Relaxed crystal structures

Rb2Lu4Cu4S9 (C2/m), relaxed in r2SCANh:
{"group": "C2/m", "cell": {"a": 13.73, "b": 3.9, "c": 15.723, "beta": 109.12}, "sites": [["Rb", "4i", 0.0289, 0, 0.7707], ["Lu", "4i", 0.2329, 0, 0.6044], ["Lu", "4i", 0.3461, 0, 0.9456], ["Cu", "4i", 0.2506, 0, 0.2309], ["Cu", "4i", 0.4332, 0, 0.5419], ["S", "2a", 0, 0, 0], ["S", "4i", 0.1426, 0, 0.4265], ["S", "4i", 0.2937, 0, 0.0982], ["S", "4i", 0.343, 0, 0.7771], ["S", "4i", 0.3896, 0, 0.3759]]}

RbCuZrS3 (Cmcm), relaxed in r2SCANh:
{"group": "Cmcm", "cell": {"a": 3.767, "b": 14.723, "c": 9.822}, "sites": [["Rb", "4c", 0, 0.2571, 0.25], ["Cu", "4c", 0, 0.5349, 0.25], ["Zr", "4a", 0, 0, 0], ["S", "4c", 0, 0.9417, 0.25], ["S", "8f", 0, 0.3842, 0.5519]]}

ZrS2 (P-3m1), no spin, relaxed in r2SCANh:
{"group": "P-3m1", "cell": {"a": 3.687, "c": 6.098}, "sites": [["Zr", "1a", 0, 0, 0], ["S", "2d", "1/3", "2/3", 0.235]]}

Rb4As2S5 (Cm), relaxed in r2SCANh:
{"group": "Cm", "cell": {"a": 10.936, "b": 7.708, "c": 9.133, "beta": 104.9}, "sites": [["Rb", "2a", 0, 0, 0], ["Rb", "2a", 0.1399, 0, 0.5771], ["Rb", "2a", 0.375, 0, 0.3303], ["Rb", "2a", 0.7003, 0, 0.6189], ["As", "2a", 0.4637, 0, 0.8542], ["As", "2a", 0.7229, 0, 0.2283], ["S", "2a", 0.6806, 0, 0.9679], ["S", "4b", 0.1196, 0.2726, 0.2827], ["S", "4b", 0.4455, 0.222, 0.6958]]}

Rb3AsS3 (P213), relaxed in r2SCANh:
{"group": "P2_13", "cell": {"a": 9.789}, "sites": [["As", "4a", 0.2725, 0.2725, 0.2725], ["Rb", "4a", 0.5618, 0.5618, 0.5618], ["Rb", "4a", 0.8258, 0.8258, 0.8258], ["Rb", "4a", 0.0602, 0.0602, 0.0602], ["S", "12b", 0.0529, 0.2588, 0.3414]]}

RbLiCd3S4 (Cm), relaxed in r2SCANh:
{"group": "Cm", "cell": {"a": 15.182, "b": 4.205, "c": 10.266, "beta": 137.14}, "sites": [["Rb", "2a", 0, 0, 0], ["Li", "2a", 0.202, 0, 0.8065], ["Cd", "2a", 0.3554, 0, 0.5043], ["Cd", "2a", 0.6247, 0, 0.5084], ["Cd", "2a", 0.8014, 0, 0.1226], ["S", "2a", 0.2633, 0, 0.6396], ["S", "2a", 0.4134, 0, 0.1586], ["S", "2a", 0.599, 0, 0.7417], ["S", "2a", 0.7476, 0, 0.2982]]}

CsLiCd3S4 (Cm), no spin, relaxed in r2SCANh:
{"group": "Cm", "cell": {"a": 14.811, "b": 4.214, "c": 10.589, "beta": 135.67}, "sites": [["Cs", "2a", 0, 0, 0], ["Li", "2a", 0.3636, 0, 0.1823], ["Cd", "2a", 0.1594, 0, 0.5306], ["Cd", "2a", 0.6408, 0, 0.8395], ["Cd", "2a", 0.8119, 0, 0.4417], ["S", "2a", 0.2291, 0, 0.8245], ["S", "2a", 0.4007, 0, 0.6373], ["S", "2a", 0.7854, 0, 0.183], ["S", "2a", 0.5925, 0, 0.3519]]}

RbCu2S3 (Cmcm), relaxed in r2SCANh:
{"group": "Cmcm", "cell": {"a": 6.959, "b": 14.235, "c": 5.306}, "sites": [["Rb", "4c", 0, 0.2306, 0.25], ["Cu", "8e", 0.3098, 0, 0], ["S", "4c", 0, 0.5993, 0.25], ["S", "8g", 0.1488, 0.8956, 0.25]]}

RbCu2S3 (C2/m), relaxed in r2SCANh:
{"group": "C2/m", "cell": {"a": 13.753, "b": 4.011, "c": 12.875, "beta": 132.6}, "sites": [["Rb", "4i", 0.7985, 0, 0.3616], ["Cu", "4i", 0.4648, 0, 0.1233], ["Cu", "4i", 0.8083, 0, 0.0785], ["S", "4i", 1.0189, 0, 0.095], ["S", "4i", 0.3382, 0, 0.1891], ["S", "4i", 0.5478, 0, 0.3593]]}

Rb2PbS2 (P21/c), relaxed in r2SCANh:
{"group": "P2_1/c", "cell": {"a": 10.752, "b": 8.465, "c": 8.175, "beta": 105.39}, "sites": [["Rb", "4e", 0.0324, 0.2373, 0.0146], ["Rb", "4e", 0.3207, 0.6495, 0.0006], ["Pb", "4e", 0.3558, 0.139, 0.933], ["S", "4e", 0.15, 0.5352, 0.2832], ["S", "4e", 0.4617, 0.5358, 0.7047]]}

Rb4As2S5 (Cc), relaxed in r2SCANh:
{"group": "Cc", "cell": {"a": 18.785, "b": 7.702, "c": 18.228, "beta": 145.7}, "sites": [["Rb", "4a", 0, -0.023, 0], ["Rb", "4a", 0.1377, 0.0167, 0.8508], ["Rb", "4a", 0.3769, 0.0026, 0.2164], ["Rb", "4a", 0.7043, -0.0116, 0.3941], ["As", "4a", 0.4633, 0.0082, 0.0371], ["As", "4a", 0.7251, 0.0204, 0.1142], ["S", "4a", 0.676, 0.0682, 0.1946], ["S", "4a", 0.6224, 0.2363, 0.9729], ["S", "4a", 0.6245, 0.7831, 0.9948], ["S", "4a", 0.4333, 0.2135, 0.0955], ["S", "4a", 0.4631, 0.7715, 0.1049]]}
